Relaxed surfaces of BaSbSe2F (P-1)

Miller indices refer to the conventional cell with roughly a = 6.2 Å, b = 6.3 Å, c = 13.8 Å, alpha = 85.3°, beta = 85.2°, gamma = 89.8°. A slab's termination, or an adsorbate's site, needn't be the most stable one. Unless it was free, the lattice is the bulk crystal's, which may come from another functional.

A (001) slab (4 Ba, 4 F, 4 Sb and 8 Se atoms), relaxed in r2SCAN+rVV10:
20
Lattice="6.23 0 0 0.0193 6.3317 0 0 0 26.2913" pbc="T T F"
Se 2.87 0.862 7.864
Se 6.004 4.67 7.854
Sb 5.518 0.925 8.011
Sb 2.421 4.606 8.011
Se 5.808 1.204 10.483
Se 2.703 4.318 10.482
Ba 2.693 1.158 11.672
Ba 5.818 4.363 11.672
F 1.124 2.745 13.125
F 4.239 2.775 13.123
F 1.136 5.94 13.166
F 4.251 5.911 13.168
Ba 5.778 1.196 14.619
Ba 2.672 4.323 14.619
Se 2.663 1.15 15.808
Se 5.788 4.368 15.809
Sb 2.953 1.429 18.28
Sb 6.069 4.079 18.28
Se 5.601 1.492 18.427
Se 2.487 4.015 18.437

A (001) slab (8 Ba, 8 F, 8 Sb and 16 Se atoms), relaxed in r2SCAN+rVV10 with the first 24 atoms held:
40
Lattice="6.23 0 0 0.0193 6.3317 0 0 0 40.0097" pbc="T T F"
F 1.124 2.751 13.124
F 4.237 2.783 13.121
F 1.136 5.935 13.167
F 4.254 5.902 13.17
Ba 5.775 1.204 14.607
Ba 2.671 4.318 14.624
Se 2.655 1.133 15.814
Se 5.787 4.394 15.829
Se 5.666 1.424 18.244
Sb 3.004 1.424 18.283
Sb 6.098 4.018 18.287
Se 2.524 4 18.391
Se 0.857 5.862 21.618
Sb 0.357 2.107 21.726
Sb 3.513 5.845 21.723
Se 3.926 2.107 21.766
Se 0.707 2.397 24.196
Se 3.824 5.468 24.181
Ba 3.817 2.326 25.403
Ba 0.71 5.544 25.386
F 2.245 3.928 26.842
F 5.357 3.96 26.84
F 5.355 0.748 26.889
F 2.237 0.78 26.886
Se 2.87 0.862 7.864
Se 6.004 4.67 7.854
Sb 5.518 0.925 8.011
Sb 2.421 4.606 8.011
Se 5.808 1.204 10.483
Se 2.703 4.318 10.482
Ba 2.693 1.158 11.672
Ba 5.818 4.363 11.672
Ba 0.668 2.373 28.337
Ba 3.793 5.499 28.337
Se 3.784 2.327 29.526
Se 0.678 5.544 29.527
Sb 4.073 2.605 31.998
Sb 0.96 5.256 31.999
Se 0.491 2.669 32.146
Se 3.607 5.192 32.156
